Relaxed structures: Nb(110) on YF3(001) (β-YF3 structure)

The metal film is strained to fit the substrate, and the learned potential PET-MAD placed it. DFT then relaxed the substrate's upper half and the film's two nearest planes, with the rest of the film rigid.

The substrate's slab alone (48 F and 16 Y atoms), relaxed in r2SCAN+rVV10:
64
Lattice="6.3644 0 0 0 13.6768 0 0 0 28.7477" pbc="T T F"
F 2.522 0.232 5.5
F 2.521 3.185 5.501
F 2.522 7.071 5.5
F 2.521 10.023 5.501
F 0.271 5.128 6.167
F 0.271 11.967 6.167
Y 3.981 1.709 6.3
Y 3.981 8.547 6.3
Y 2.377 5.128 6.665
Y 2.377 11.966 6.665
F 6.081 1.709 6.825
F 6.081 8.548 6.825
F 4.338 3.858 6.897
F 4.338 6.398 6.897
F 4.338 10.697 6.897
F 4.338 13.237 6.897
F 1.156 3.779 8.04
F 1.156 6.478 8.039
F 1.156 10.618 8.04
F 1.156 13.316 8.039
F 3.018 1.71 8.199
Y 5.627 5.129 8.245
F 3.018 8.548 8.199
Y 5.627 11.967 8.245
Y 0.832 1.71 8.853
Y 0.832 8.548 8.853
F 3.321 5.129 8.955
F 3.321 11.967 8.955
F 5.308 0.432 9.094
F 5.308 2.987 9.094
F 5.308 7.271 9.094
F 5.308 9.825 9.094
F 2.146 0.429 10.251
F 2.146 2.99 10.251
F 2.146 7.268 10.251
F 2.146 9.828 10.251
F 0.238 5.129 10.382
F 0.238 11.968 10.382
Y 3.988 1.71 10.508
Y 3.988 8.548 10.508
F 6.201 1.709 11.141
Y 2.464 5.129 11.101
F 6.201 8.548 11.141
Y 2.464 11.967 11.101
F 4.366 3.786 11.297
F 4.366 6.471 11.297
F 4.366 10.625 11.297
F 4.366 13.31 11.297
F 2.905 1.709 12.525
F 1.178 3.856 12.461
F 1.178 6.401 12.461
F 2.905 8.548 12.525
F 1.178 10.694 12.461
F 1.178 13.24 12.461
Y 5.582 5.128 12.679
Y 5.582 11.967 12.679
Y 0.797 1.709 13.042
Y 0.797 8.548 13.042
F 3.479 5.129 13.18
F 3.479 11.967 13.18
F 5.708 0.233 13.842
F 5.707 3.186 13.842
F 5.708 7.071 13.842
F 5.707 10.024 13.842

The strained film alone (48 Nb atoms), relaxed in r2SCAN+rVV10:
48
Lattice="6.3644 0 0 0 13.6768 0 0 0 28.7477" pbc="T T F"
Nb 1.466 0.125 15.978
Nb 4.649 0.125 15.978
Nb 3.057 2.405 15.978
Nb 6.24 2.405 15.978
Nb 1.466 4.684 15.978
Nb 4.649 4.684 15.978
Nb 3.057 6.963 15.978
Nb 6.24 6.963 15.978
Nb 1.466 9.243 15.978
Nb 4.649 9.243 15.978
Nb 3.057 11.522 15.978
Nb 6.24 11.522 15.978
Nb 3.055 0.124 18.321
Nb 6.237 0.124 18.321
Nb 1.463 2.403 18.321
Nb 4.646 2.403 18.321
Nb 3.055 4.683 18.321
Nb 6.237 4.683 18.321
Nb 1.463 6.962 18.321
Nb 4.646 6.962 18.321
Nb 3.055 9.242 18.321
Nb 6.237 9.242 18.321
Nb 1.463 11.521 18.321
Nb 4.646 11.521 18.321
Nb 1.462 0.123 20.73
Nb 4.644 0.123 20.73
Nb 3.053 2.402 20.73
Nb 6.235 2.402 20.73
Nb 1.462 4.682 20.73
Nb 4.644 4.682 20.73
Nb 3.053 6.961 20.73
Nb 6.235 6.961 20.73
Nb 1.462 9.241 20.73
Nb 4.644 9.241 20.73
Nb 3.053 11.52 20.73
Nb 6.235 11.52 20.73
Nb 3.053 0.123 23.06
Nb 6.235 0.123 23.06
Nb 1.462 2.402 23.06
Nb 4.644 2.402 23.06
Nb 3.053 4.682 23.06
Nb 6.235 4.682 23.06
Nb 1.462 6.961 23.06
Nb 4.644 6.961 23.06
Nb 3.053 9.241 23.06
Nb 6.235 9.241 23.06
Nb 1.462 11.52 23.06
Nb 4.644 11.52 23.06
